Relaxed structures from a DFT study of interstitial H near the interface of SiO2 on Si0.75Ge0.25(110) strained to Si

They can include metastable forms and reference structures, such as a clean host or a free molecule. Learned potentials proposed many of the starting structures, and made any amorphous part.

A periodic cell (Ge24H7O73Si128, net moment 1 μB), relaxed in r2SCAN:
232
Lattice="10.8886 0 0 0 11.5491 0 -0.1192 0.8476 31.2664" pbc="T T T"
Si 1.499 4.122 0.549
Si 1.478 0.34 0.623
Si 7.928 2.202 0.633
Si 7.968 6.103 0.599
Si 2.85 6.064 0.679
Si 1.448 7.924 0.653
Si 2.719 9.903 0.701
Si 6.633 0.249 0.843
Si 2.883 2.224 0.773
Si 6.673 4.17 0.825
Si 6.707 8.056 0.835
Si 8.062 9.957 0.826
Si 9.489 2.225 2.448
Si 0.01 4.142 2.449
Si 9.487 6.045 2.446
Si -0.005 0.325 2.503
Ge 0.006 7.971 2.568
Si 9.536 9.946 2.623
Si 4.016 6.07 2.709
Si 3.985 9.926 2.683
Si 5.341 0.271 2.769
Si 4.035 2.201 2.781
Ge 5.39 4.146 2.8
Ge 5.386 8.013 2.783
Si 1.231 0.291 4.536
Si 8.157 2.209 4.461
Si 1.274 4.181 4.488
Si 8.195 6.061 4.489
Si 6.778 0.308 4.609
Ge 2.605 2.22 4.643
Si 2.658 6.064 4.606
Si 1.289 7.957 4.61
Ge 2.636 9.918 4.628
Ge 8.175 9.919 4.604
Si 6.851 4.145 4.65
Si 6.816 7.959 4.665
Si 10.846 0.256 6.508
Ge 9.463 2.185 6.482
Ge -0.025 4.167 6.498
Si 4.075 6.053 6.501
Si 9.487 6.101 6.461
Si 10.856 7.99 6.547
Si 5.451 0.267 6.559
Ge 4.072 2.222 6.59
Si 5.467 4.158 6.552
Si 5.426 7.981 6.564
Si 4.074 9.909 6.559
Si 9.506 9.901 6.584
Ge 8.119 6.07 8.428
Ge 1.338 0.275 8.471
Si 6.785 0.273 8.492
Si 2.697 2.228 8.535
Si 8.121 2.198 8.473
Si 1.327 4.113 8.483
Si 6.77 4.111 8.49
Ge 2.71 6.058 8.474
Si 1.33 8.008 8.475
Si 6.744 8.018 8.519
Si 2.734 9.884 8.498
Si 8.143 9.907 8.502
Si 9.486 2.19 10.397
Si -0.014 4.086 10.416
Si 4.074 6.092 10.435
Ge 9.545 6.067 10.411
Si 0.017 8.024 10.439
Si 9.513 9.905 10.417
Si -0.034 11.825 10.44
Si 4.008 2.204 10.468
Ge 5.411 4.127 10.458
Si 5.425 7.992 10.476
Si 4.031 9.868 10.464
Ge 5.403 11.819 10.45
Si 8.132 2.19 12.328
Si 2.68 2.186 12.403
Si 1.317 4.102 12.359
Si 6.78 4.094 12.415
Ge 2.674 6.066 12.359
Ge 8.134 6.053 12.398
Si 1.303 8.019 12.414
Si 6.74 7.991 12.432
Si 2.709 9.895 12.42
Ge 8.159 9.898 12.395
Si 1.346 11.804 12.362
Si 6.772 11.836 12.414
Si 4.058 2.167 14.32
Ge 9.524 2.211 14.26
Si 0.01 4.148 14.308
Si 5.426 4.07 14.337
Ge 4.098 6.063 14.335
Si 9.531 6.058 14.321
Si 5.42 11.819 14.348
Si -0.032 7.979 14.359
Si 5.424 8.031 14.389
Si 4.028 9.916 14.398
Si 9.484 9.865 14.387
Ge 0.02 11.773 14.358
Si 1.456 4.09 16.17
Ge 8.089 6.047 16.226
Si 2.775 2.158 16.28
Ge 8.205 2.187 16.283
Si 6.746 4.085 16.273
Si 2.725 6.028 16.274
Si 8.082 9.905 16.281
Si 6.753 11.819 16.291
Ge 1.303 7.968 16.375
Si 6.701 8.014 16.379
Si 2.709 9.916 16.387
Si 1.351 11.838 16.351
Si 0.199 4.184 18.094
Si 9.523 5.924 18.093
Si 4.109 2.172 18.233
Si 9.676 2.313 18.186
Si 5.443 4.098 18.236
Si 4.042 5.986 18.202
Si 9.404 9.956 18.197
Si 5.442 11.783 18.246
Si 5.298 7.943 18.333
Si 10.67 7.965 18.279
Si -0.035 11.796 18.273
Si 3.991 9.957 18.387
H 3.195 2.173 19.417
O 8.629 2.715 19.41
O 8.627 5.474 19.421
O 1.059 4.338 19.522
O 6.386 4.095 19.607
O 3.125 6.003 19.577
O 8.518 10.093 19.604
O 6.394 11.698 19.61
O 0.847 11.568 19.658
O 6.145 7.688 19.768
O 3.116 10.22 19.791
Si 7.962 4.092 19.945
Si 1.937 5.346 20.438
Si 7.409 10.83 20.501
Si 0.288 7.912 20.55
Si 1.767 10.629 20.596
O 1.044 6.551 21.05
O 1.048 9.257 21.084
H 9.858 7.925 21.223
Si 6.127 8.151 21.296
O 6.666 9.68 21.393
O 8.235 4.053 21.525
O 8.06 11.835 21.598
O 2.563 4.525 21.681
O 4.641 8.15 21.969
O 1.975 11.453 21.975
O 7.002 7.168 22.279
O 3.151 2.106 22.591
O 5.018 3.965 22.614
Si 3.411 3.697 22.74
Si 8.757 4.537 22.944
O 9.223 6.1 23.001
Si 7.746 0.815 23.079
O 6.623 1.956 23.135
Si 2.145 0.983 23.158
O 10.024 3.689 23.444
Si 8.136 7.206 23.436
Si 4.432 8.287 23.56
O 8.458 8.817 23.625
O 0.777 1.678 23.688
Si 6.123 3.398 23.664
O 9.107 1.249 23.796
O 7.433 4.329 23.88
O 3.231 9.27 23.938
H 0.475 9.625 23.993
O 7.142 11.153 23.982
Si 10.274 2.281 24.201
O 4.123 6.836 24.212
O 5.819 8.892 24.211
O 2.978 4.064 24.27
Si 7.233 9.618 24.308
O 2.757 11.761 24.454
O 0.817 9.936 24.835
Si 2.404 10.252 24.93
O 7.837 6.85 25.016
O 5.371 3.286 25.103
Si 3.907 3.808 25.579
Si 3.603 6.694 25.748
O 10.146 2.538 25.802
O 2.006 6.959 25.835
O 7.571 9.712 26.023
O 10.27 7.146 26.115
O 4.008 5.245 26.335
Si 8.812 6.446 26.262
O 9.052 4.866 26.351
H 6.839 12.177 26.352
O 3.248 2.688 26.515
H 7.752 8.868 26.505
O 2.832 10.027 26.479
O 4.37 7.871 26.551
Si 0.798 7.046 26.905
Si 9.464 3.422 26.975
Si 6.733 10.903 27.036
O 5.277 10.305 27.102
Si 4.028 9.282 27.263
O 8.06 7.133 27.543
O 8.116 2.783 27.617
O 1.361 1.325 27.784
Si 2.639 2.295 27.95
O 0.857 5.759 27.854
O 1.006 8.312 27.872
O 10.466 3.592 28.23
O 7.479 10.827 28.434
O 9.847 12.039 28.537
O 2.169 3.65 28.704
O 9.676 9.436 28.679
O 3.742 1.501 28.831
Si 0.787 4.483 28.826
O 7.384 4.998 28.796
O 3.855 8.936 28.824
Si 7.39 6.591 28.946
O 5.901 2.898 29.038
Si 7.429 3.397 28.966
O 5.884 7.185 29.02
Si 0.358 9.19 29.048
Si 0.528 12.143 28.958
O 1.097 10.63 29.091
Si 8.947 10.818 29.114
Si 4.752 8.024 29.843
Si 4.795 2.102 29.91
O 8.288 7.015 30.228
O 8.281 2.982 30.284
O 0.646 1.344 30.382
O 0.549 4.907 30.361
O 0.469 8.533 30.509
O 3.763 7.023 30.632
O 5.549 0.945 30.744
O 8.848 10.911 30.7
O 5.533 9.034 30.822
H 3.531 10.772 30.815
O 3.981 3.076 30.901
H 5.605 5.053 30.948

A periodic cell (Ge24H7O73Si128, charge -1), relaxed in r2SCAN:
232
Lattice="10.8886 0 0 0 11.5491 0 -0.1192 0.8476 31.2664" pbc="T T T"
Si 6.975 4.067 0.011
Si 7.973 6.1 0.525
Si 7.955 2.01 0.619
Si 1.503 4.054 0.58
Si 1.526 0.332 0.673
Si 2.816 6.015 0.713
Si 1.426 7.891 0.652
Si 2.706 9.861 0.738
Si 2.947 2.195 0.82
Si 8.026 9.882 0.796
Si 6.578 0.15 0.901
Si 6.647 7.983 0.879
Si 9.446 5.988 2.431
Si 10.873 0.28 2.512
Si 9.464 2.168 2.474
Ge 5.673 4.118 2.508
Si 10.872 4.088 2.457
Ge 10.864 7.914 2.564
Si 9.518 9.896 2.599
Si 4.093 5.931 2.688
Si 3.967 9.881 2.723
Si 5.301 0.236 2.814
Si 4.16 2.273 2.785
Ge 5.344 7.955 2.824
Si 1.246 0.264 4.53
Si 8.133 2.187 4.474
Si 1.274 4.133 4.479
Si 8.183 6.002 4.485
Si 6.775 0.268 4.616
Ge 2.64 2.195 4.591
Si 6.805 4.114 4.59
Si 2.688 5.999 4.557
Si 1.296 7.892 4.586
Ge 2.611 9.869 4.644
Ge 8.168 9.879 4.588
Si 6.818 7.914 4.665
Si 9.487 6.064 6.448
Si 10.848 0.234 6.494
Ge 9.452 2.15 6.474
Si 5.468 4.122 6.519
Ge 10.86 4.127 6.485
Si 4.07 6.013 6.484
Si 10.861 7.947 6.531
Si 5.442 0.237 6.552
Ge 4.064 2.193 6.569
Si 5.423 7.944 6.561
Si 4.07 9.873 6.556
Si 9.517 9.867 6.555
Ge 8.114 6.038 8.406
Ge 1.338 0.248 8.459
Si 6.783 0.244 8.477
Si 2.697 2.202 8.515
Si 8.115 2.171 8.46
Si 1.326 4.086 8.469
Si 6.76 4.081 8.468
Ge 2.711 6.028 8.456
Si 1.33 7.973 8.464
Si 6.742 7.985 8.512
Si 2.73 9.853 8.495
Si 8.144 9.877 8.475
Si 9.479 2.17 10.385
Si -0.019 4.068 10.4
Ge 5.413 4.105 10.445
Ge 9.533 6.042 10.383
Si 4.071 6.065 10.415
Si 0.009 7.999 10.419
Si 9.507 9.881 10.398
Ge 5.401 11.796 10.434
Si 10.848 11.803 10.426
Si 4.006 2.184 10.452
Si 5.425 7.968 10.47
Si 4.029 9.844 10.462
Si 8.127 2.176 12.316
Si 1.312 4.085 12.342
Ge 2.673 6.048 12.34
Si 2.675 2.171 12.385
Si 6.774 4.078 12.405
Ge 8.13 6.036 12.374
Si 1.301 8.002 12.396
Si 6.738 7.976 12.429
Si 2.701 9.883 12.411
Ge 8.157 9.883 12.374
Si 1.337 11.79 12.35
Si 6.769 11.818 12.392
Ge 9.514 2.204 14.249
Si 4.051 2.159 14.298
Si 0.005 4.138 14.291
Si 5.422 4.059 14.329
Si 9.523 6.049 14.3
Ge 4.094 6.053 14.323
Si -0.033 7.965 14.347
Ge 0.012 11.768 14.343
Si 5.413 11.812 14.314
Si 5.422 8.019 14.392
Si 4.026 9.905 14.384
Si 9.481 9.851 14.365
Si 1.452 4.088 16.152
Ge 8.074 6.043 16.194
Si 6.749 11.815 16.247
Si 2.775 2.157 16.259
Ge 8.195 2.182 16.269
Si 6.732 4.081 16.272
Si 2.729 6.022 16.262
Si 8.075 9.897 16.254
Si 1.349 11.837 16.334
Ge 1.304 7.959 16.357
Si 6.687 8.008 16.39
Si 2.708 9.91 16.375
Si 9.513 5.934 18.05
Si 0.184 4.186 18.067
Si 4.11 2.171 18.214
Si 9.66 2.318 18.177
Si 4.029 5.982 18.206
Si 10.662 7.968 18.245
Si 9.408 9.963 18.162
Si 5.446 11.786 18.203
Si 5.442 4.1 18.251
Si -0.037 11.805 18.261
Si 5.288 7.935 18.375
Si 3.996 9.963 18.382
H 3.186 2.153 19.389
O 8.623 2.747 19.39
O 8.593 5.503 19.356
O 1.036 4.332 19.491
O 6.431 11.727 19.525
O 6.386 4.101 19.615
O 3.085 5.995 19.557
O 8.522 10.095 19.554
O 0.85 11.581 19.633
O 6.09 7.661 19.813
O 3.124 10.269 19.763
Si 7.969 4.126 19.946
Si 1.898 5.341 20.428
Si 0.266 7.927 20.528
Si 7.423 10.858 20.454
Si 1.771 10.647 20.588
O 0.991 6.546 21.009
O 1.073 9.251 21.007
H 9.831 7.968 21.179
Si 6.109 8.191 21.338
O 6.648 9.717 21.3
O 8.31 4.133 21.499
O 8.087 11.902 21.493
O 2.499 4.526 21.671
O 4.631 8.226 22.015
O 1.972 11.464 21.957
O 6.996 7.223 22.31
O 3.095 2.117 22.575
O 4.957 3.994 22.558
Si 3.362 3.704 22.734
Si 7.702 0.842 22.987
O 6.623 2.037 22.99
Si 8.748 4.609 22.961
O 9.203 6.173 23.028
Si 2.094 0.99 23.159
O 9.972 3.71 23.481
Si 8.111 7.284 23.507
O 0.712 1.685 23.639
Si 6.092 3.437 23.588
Si 4.442 8.354 23.622
O 8.415 8.881 23.68
O 6.998 11.17 23.742
O 9.038 1.26 23.761
O 7.372 4.403 23.811
O 3.208 9.308 23.989
Si 10.211 2.272 24.197
O 4.1 6.885 24.231
O 2.946 4.074 24.263
O 5.82 8.934 24.262
Si 7.222 9.738 24.414
O 2.715 11.805 24.465
O 0.81 10.125 24.872
O 5.354 3.301 25.029
H 0.371 9.281 24.995
Si 2.412 10.301 24.997
O 7.839 6.853 25.063
Si 3.909 3.824 25.555
O 10.108 2.466 25.807
Si 3.601 6.725 25.772
O 1.997 6.987 25.881
O 7.575 10.003 25.967
O 9.196 4.85 26.192
O 10.269 7.189 26.195
H 6.469 0.737 26.337
O 3.999 5.255 26.314
Si 8.824 6.418 26.285
O 3.291 2.696 26.506
O 2.922 10.071 26.519
O 4.379 7.871 26.591
Si 9.507 3.455 26.951
Si 0.804 7.079 26.975
Si 6.733 10.992 26.968
Si 4.085 9.286 27.33
O 5.356 10.251 27.317
O 8.145 2.959 27.669
O 8.081 6.719 27.662
O 1.411 1.358 27.794
Si 2.696 2.315 27.948
O 1.01 8.391 27.877
O 0.907 5.834 27.969
O 10.55 3.616 28.174
O 7.551 11.217 28.335
H 7.349 8.912 28.574
O 9.711 9.582 28.632
O 9.93 12.157 28.616
O 2.237 3.683 28.693
O 3.773 1.487 28.824
Si 0.84 4.488 28.84
Si 7.436 7.506 28.912
O 3.798 8.868 28.866
Si 0.605 12.198 28.998
O 5.999 2.737 29.094
O 5.86 7.091 29.149
Si 0.361 9.271 29.052
Si 8.944 10.956 29.073
Si 7.548 3.23 29.154
O 1.155 10.679 29.15
O 7.511 4.766 29.662
Si 4.824 2.027 29.931
Si 4.688 7.951 29.883
O 8.375 7.356 30.243
O 8.379 2.436 30.331
O 0.765 1.403 30.419
O 0.564 4.819 30.394
O 0.45 8.57 30.503
O 3.678 6.943 30.639
O 8.782 10.879 30.67
O 5.471 0.847 30.826
O 3.99 3.018 30.902
O 5.425 8.962 30.911
H 3.53 10.727 30.865
H 5.418 4.992 30.97

A periodic cell (Ge24H7O73Si128, charge -1), relaxed in r2SCAN:
232
Lattice="10.8886 0 0 0 11.5491 0 -0.1192 0.8476 31.2664" pbc="T T T"
Si 1.473 0.345 0.544
Si 1.417 4.104 0.507
Si 1.464 7.914 0.649
Si 2.858 2.258 0.703
Si 8.271 2.279 0.713
Si 2.831 6.019 0.674
Si 7.999 6.069 0.652
Si 6.797 8.081 0.735
Si 2.728 9.909 0.681
Si 8.052 10.098 0.729
Si 6.74 0.488 0.863
Si 6.817 4.071 0.921
Si 0.019 0.353 2.496
Si 0.013 4.132 2.484
Si 9.524 6.052 2.475
Si 9.549 9.971 2.546
Si 9.499 2.235 2.647
Ge 0.03 7.988 2.578
Si 5.366 0.329 2.724
Si 4.022 2.23 2.733
Si 4.02 6.089 2.7
Ge 5.423 8.037 2.689
Si 4.023 9.963 2.656
Ge 5.391 4.165 2.78
Si 1.254 0.291 4.526
Si 1.308 4.206 4.486
Si 8.191 6.069 4.479
Ge 8.187 9.942 4.543
Si 6.783 0.334 4.593
Ge 2.615 2.231 4.614
Si 8.182 2.224 4.587
Si 6.844 4.149 4.649
Si 2.681 6.099 4.606
Si 1.312 7.992 4.615
Si 6.823 7.981 4.609
Ge 2.679 9.937 4.615
Si 9.497 6.114 6.448
Si 5.469 0.281 6.544
Si 10.856 0.271 6.498
Ge -0.012 4.179 6.489
Si 4.095 6.077 6.503
Si 5.452 8.002 6.537
Si 10.858 8.013 6.54
Si 9.506 9.921 6.543
Ge 4.083 2.231 6.562
Ge 9.474 2.197 6.57
Si 5.474 4.172 6.55
Si 4.096 9.924 6.553
Ge 8.13 6.081 8.41
Ge 1.35 0.284 8.459
Si 6.798 0.288 8.482
Si 2.708 2.24 8.508
Si 8.137 2.209 8.531
Si 1.342 4.131 8.471
Si 6.781 4.12 8.49
Ge 2.723 6.076 8.467
Si 1.337 8.019 8.468
Si 6.76 8.028 8.5
Si 2.745 9.892 8.489
Si 8.154 9.923 8.475
Si -0.024 0.285 10.434
Si 4.014 2.216 10.449
Si 9.498 2.202 10.438
Si -0.001 4.101 10.407
Si 4.082 6.104 10.424
Ge 9.55 6.075 10.387
Si 0.022 8.034 10.425
Si 9.52 9.916 10.398
Ge 5.409 11.829 10.434
Ge 5.42 4.141 10.45
Si 5.439 8.003 10.46
Si 4.04 9.876 10.459
Si 1.327 4.11 12.349
Ge 2.685 6.075 12.35
Si 2.687 2.195 12.384
Si 8.141 2.201 12.354
Si 6.786 4.103 12.405
Ge 8.142 6.061 12.374
Si 1.313 8.029 12.402
Si 6.751 8.001 12.422
Si 2.716 9.907 12.411
Ge 8.168 9.909 12.373
Si 1.351 11.812 12.357
Si 6.78 11.844 12.394
Si 4.062 2.172 14.297
Ge 9.526 2.22 14.284
Si 5.431 4.075 14.322
Si 0.016 4.155 14.296
Ge 4.106 6.07 14.332
Si 9.537 6.066 14.298
Si -0.023 7.984 14.349
Ge 0.023 11.784 14.349
Si 5.428 11.827 14.318
Si 5.437 8.035 14.388
Si 4.04 9.921 14.382
Si 9.491 9.869 14.365
Si 1.462 4.098 16.155
Ge 8.093 6.05 16.192
Si 2.779 2.163 16.254
Ge 8.209 2.189 16.305
Si 6.749 4.088 16.255
Si 2.733 6.035 16.266
Si 8.094 9.905 16.259
Si 1.354 11.843 16.343
Si 6.765 11.822 16.252
Ge 1.311 7.971 16.359
Si 6.707 8.013 16.384
Si 2.719 9.919 16.369
Si 0.2 4.184 18.076
Si 9.53 5.933 18.051
Si 4.116 2.169 18.201
Si 9.672 2.322 18.218
Si 5.443 4.098 18.21
Si 4.04 5.98 18.202
Si 9.421 9.958 18.175
Si 5.458 11.787 18.203
Si 10.68 7.963 18.256
Si -0.024 11.802 18.282
Si 5.307 7.928 18.361
Si 4.02 9.953 18.362
H 3.2 2.165 19.383
O 8.602 5.512 19.355
O 8.669 2.769 19.456
O 1.063 4.321 19.493
O 6.442 11.732 19.527
O 6.389 4.091 19.567
O 3.126 5.967 19.574
O 8.518 10.077 19.557
O 0.874 11.562 19.646
O 3.143 10.232 19.743
O 6.107 7.658 19.802
Si 7.956 4.146 19.944
Si 1.936 5.31 20.44
Si 0.3 7.895 20.538
Si 7.424 10.849 20.456
Si 1.803 10.614 20.58
O 1.034 6.519 21.024
O 1.099 9.226 21.011
H 9.867 7.928 21.194
Si 6.107 8.184 21.327
O 6.634 9.715 21.298
O 8.174 4.212 21.515
O 8.1 11.88 21.498
O 2.534 4.466 21.671
O 2.048 11.42 21.947
O 4.623 8.205 21.993
O 6.995 7.218 22.304
O 3.187 2.058 22.595
O 4.992 3.987 22.598
Si 3.401 3.657 22.744
Si 7.731 0.826 22.994
O 6.661 2.027 22.999
Si 8.724 4.612 22.958
Si 2.151 0.943 23.147
O 9.191 6.17 23.064
O 9.984 3.687 23.333
O 0.761 1.676 23.537
Si 8.103 7.297 23.503
Si 6.119 3.408 23.628
Si 4.434 8.318 23.602
O 9.084 1.242 23.747
O 8.413 8.892 23.658
O 7.016 11.17 23.764
O 7.404 4.364 23.889
O 3.192 9.254 23.985
Si 10.268 2.277 24.087
O 4.101 6.83 24.182
O 5.81 8.923 24.229
O 2.946 4.004 24.27
Si 7.213 9.724 24.412
O 2.693 11.742 24.482
O 0.787 10.063 24.87
Si 2.388 10.231 25.005
O 5.352 3.229 25.052
O 7.824 6.911 25.078
H 0.319 9.255 25.093
Si 3.901 3.748 25.569
O 10.234 2.568 25.684
Si 3.613 6.656 25.726
O 2.014 6.938 25.868
O 7.553 9.948 25.974
O 9.25 4.953 26.141
O 10.295 7.296 26.163
O 4.005 5.195 26.297
Si 8.86 6.508 26.262
H 6.421 12.213 26.297
O 3.279 2.634 26.532
O 4.423 7.794 26.52
O 2.884 9.943 26.527
Si 9.447 3.476 26.769
Si 0.814 7.003 26.952
Si 6.691 10.933 26.959
O 7.942 2.94 27.088
Si 4.088 9.172 27.301
O 5.318 10.18 27.283
O 1.407 1.168 27.706
O 8.181 6.887 27.688
O 0.761 5.633 27.767
Si 2.608 2.209 27.932
O 1.077 8.164 28.025
O 10.286 3.538 28.166
H 9.089 8.478 28.352
O 7.425 11.16 28.361
O 9.877 12.118 28.355
Si 7.297 3.156 28.576
O 2.017 3.535 28.648
O 9.617 9.243 28.607
O 5.7 2.998 28.762
Si 0.65 4.385 28.774
O 3.877 8.673 28.824
O 3.671 1.474 28.911
Si 0.507 12.055 28.877
O 7.597 4.697 28.968
Si 7.463 6.304 29.042
O 5.932 6.859 29.086
Si 0.258 9.088 29.077
O 0.974 10.53 29.065
Si 8.511 11.993 29.198
O 7.971 1.958 29.423
Si 4.824 7.811 29.832
Si 4.759 2.228 29.852
O 0.641 1.277 30.302
O 0.48 4.865 30.308
O 8.34 6.847 30.295
O 0.371 8.537 30.592
O 8.797 11.244 30.599
O 3.833 6.883 30.71
O 5.625 8.895 30.721
O 5.614 1.228 30.776
O 3.927 3.232 30.81
H 3.574 10.757 30.815
H 5.789 4.926 31.01

A periodic cell (Ge24H7O73Si128, charge -1), relaxed in r2SCAN:
232
Lattice="10.8886 0 0 0 11.5491 0 -0.1192 0.8476 31.2664" pbc="T T T"
Si 1.492 4.108 0.528
Si 1.462 0.314 0.618
Si 7.938 2.18 0.622
Si 7.964 6.081 0.649
Si 2.864 6.036 0.674
Si 1.456 7.896 0.676
Si 2.715 9.883 0.699
Si 6.651 0.223 0.811
Si 2.872 2.2 0.751
Si 6.675 4.142 0.828
Si 8.073 9.916 0.825
Si 6.697 8.032 0.855
Si 9.489 2.205 2.431
Si 0.01 4.12 2.424
Si -0.006 0.31 2.492
Si 9.49 6.02 2.468
Ge 0.003 7.949 2.574
Si 9.543 9.928 2.613
Si 5.354 0.25 2.739
Si 4.018 6.049 2.707
Si 3.985 9.912 2.676
Si 4.032 2.172 2.754
Ge 5.385 4.12 2.795
Ge 5.376 7.999 2.795
Si 1.22 0.283 4.527
Si 8.171 2.187 4.452
Si 1.269 4.167 4.472
Si 8.196 6.04 4.508
Si 6.782 0.293 4.589
Ge 2.606 2.203 4.622
Si 6.856 4.119 4.645
Si 2.658 6.045 4.604
Si 1.292 7.937 4.615
Ge 2.629 9.91 4.62
Ge 8.177 9.899 4.598
Si 6.817 7.939 4.67
Si 10.847 0.242 6.505
Si 5.456 0.25 6.543
Ge 9.466 2.174 6.485
Si 5.473 4.14 6.545
Ge -0.017 4.155 6.492
Si 4.081 6.034 6.492
Si 9.488 6.085 6.466
Si 10.858 7.974 6.543
Si 4.075 9.896 6.549
Ge 4.072 2.207 6.575
Si 5.426 7.967 6.563
Si 9.509 9.886 6.578
Ge 8.122 6.055 8.429
Ge 1.337 0.265 8.468
Si 6.789 0.264 8.481
Si 2.7 2.215 8.527
Si 8.127 2.188 8.48
Si 1.328 4.097 8.477
Si 6.773 4.098 8.484
Ge 2.711 6.044 8.466
Si 1.334 8 8.466
Si 6.749 8.008 8.516
Si 2.736 9.876 8.49
Si 8.148 9.898 8.496
Si 9.491 2.181 10.398
Si -0.006 4.074 10.412
Si 4.075 6.085 10.431
Ge 9.552 6.058 10.411
Si 0.024 8.016 10.432
Si 9.52 9.899 10.41
Si -0.026 11.82 10.438
Ge 5.409 11.814 10.439
Si 4.009 2.195 10.458
Ge 5.414 4.118 10.451
Si 5.428 7.985 10.473
Si 4.034 9.862 10.456
Si 8.141 2.185 12.331
Si 2.682 2.183 12.394
Si 1.32 4.099 12.355
Si 6.788 4.09 12.407
Ge 2.678 6.063 12.357
Ge 8.14 6.052 12.396
Si 1.306 8.015 12.404
Si 6.745 7.988 12.429
Si 2.711 9.892 12.413
Ge 8.166 9.893 12.387
Si 1.348 11.801 12.36
Si 6.779 11.832 12.401
Si 4.063 2.169 14.31
Ge 9.529 2.21 14.274
Si 0.017 4.149 14.305
Si 5.433 4.071 14.325
Ge 4.104 6.064 14.329
Si 9.537 6.06 14.313
Si -0.021 7.981 14.349
Si 5.424 11.818 14.331
Si 5.429 8.035 14.388
Si 4.03 9.918 14.39
Si 9.49 9.865 14.377
Ge 0.03 11.771 14.363
Si 1.466 4.095 16.16
Ge 8.089 6.056 16.212
Si 2.786 2.165 16.274
Ge 8.2 2.189 16.295
Si 6.75 4.091 16.259
Si 2.736 6.032 16.273
Si 8.087 9.907 16.266
Si 6.754 11.819 16.272
Ge 1.319 7.975 16.364
Si 6.701 8.019 16.385
Si 2.723 9.923 16.389
Si 1.365 11.845 16.355
Si 0.197 4.191 18.07
Si 9.532 5.942 18.065
Si 4.121 2.18 18.223
Si 9.672 2.327 18.193
Si 5.453 4.109 18.222
Si 4.044 5.989 18.205
Si 9.426 9.965 18.167
Si 5.45 11.788 18.227
Si 10.688 7.974 18.26
Si -0.025 11.813 18.267
Si 5.304 7.945 18.355
Si 3.996 9.964 18.397
H 3.215 2.181 19.414
O 8.668 2.757 19.443
O 8.635 5.511 19.396
O 1.042 4.345 19.506
O 6.403 4.11 19.588
O 3.132 5.98 19.586
O 8.544 10.096 19.572
O 6.432 11.723 19.565
O 0.839 11.58 19.664
O 6.137 7.674 19.791
O 3.117 10.246 19.795
Si 7.976 4.136 19.942
Si 1.922 5.342 20.429
Si 0.281 7.917 20.536
Si 7.443 10.852 20.462
Si 1.76 10.637 20.597
O 1.038 6.555 21.035
O 1.047 9.259 21.069
H 9.852 7.927 21.208
Si 6.138 8.187 21.309
O 6.686 9.709 21.337
O 8.219 4.159 21.524
O 8.113 11.88 21.525
O 2.513 4.503 21.676
O 4.652 8.217 21.98
O 1.954 11.454 21.984
O 6.996 7.211 22.315
O 3.135 2.098 22.616
O 4.98 3.989 22.587
Si 3.381 3.695 22.733
Si 7.73 0.838 23.003
O 6.642 2.021 23.011
Si 8.726 4.604 22.961
O 9.195 6.16 23.077
Si 2.11 0.982 23.169
O 9.983 3.719 23.433
Si 8.103 7.28 23.504
Si 6.107 3.414 23.613
Si 4.473 8.332 23.579
O 0.741 1.699 23.67
O 8.441 8.872 23.67
O 9.068 1.265 23.782
O 7.042 11.184 23.812
O 7.392 4.368 23.88
O 3.229 9.271 23.959
H 0.406 9.627 24.069
Si 10.231 2.303 24.174
O 4.175 6.855 24.196
O 5.834 8.935 24.24
O 2.955 4.075 24.263
Si 7.241 9.718 24.399
O 2.689 11.754 24.477
O 0.805 9.882 24.904
O 5.349 3.244 25.048
Si 2.388 10.231 24.953
O 7.803 6.885 25.085
Si 3.906 3.791 25.551
Si 3.647 6.681 25.719
O 10.121 2.573 25.779
O 2.039 6.931 25.783
O 7.598 9.911 25.973
O 10.298 7.161 26.081
O 4.04 5.226 26.306
Si 8.821 6.507 26.285
O 9.044 4.917 26.379
H 6.718 0.72 26.527
O 3.239 2.675 26.491
O 2.826 9.997 26.501
O 4.373 7.844 26.566
Si 0.831 6.992 26.838
Si 9.446 3.453 26.957
Si 6.747 10.88 26.971
O 5.273 10.297 27.122
Si 4.054 9.269 27.261
O 8.105 2.801 27.596
O 8.258 7.173 27.692
O 1.359 1.287 27.762
O 0.881 5.702 27.778
Si 2.643 2.262 27.923
O 1.017 8.239 27.854
O 10.458 3.573 28.216
H 9.136 8.592 28.255
O 7.448 10.767 28.438
O 9.842 11.962 28.496
O 9.671 9.355 28.621
O 2.162 3.605 28.688
O 3.745 1.47 28.802
Si 0.793 4.457 28.794
O 7.385 5 28.791
O 3.849 8.904 28.824
Si 7.415 3.394 28.95
Si 0.521 12.12 28.934
O 5.883 2.907 29.017
Si 7.416 6.581 28.992
O 5.915 7.185 29.014
Si 0.458 9.113 29.047
O 1.057 10.586 29.045
Si 8.877 10.833 29.104
Si 4.763 8.006 29.838
Si 4.795 2.08 29.883
O 8.269 2.962 30.258
O 0.57 4.926 30.315
O 8.301 7.02 30.276
O 0.624 1.292 30.36
O 0.467 8.494 30.503
O 3.776 6.996 30.622
O 5.566 0.928 30.707
O 8.889 10.788 30.68
O 5.538 9.01 30.827
H 3.507 10.747 30.793
O 3.968 3.042 30.873
H 5.62 5.041 30.939
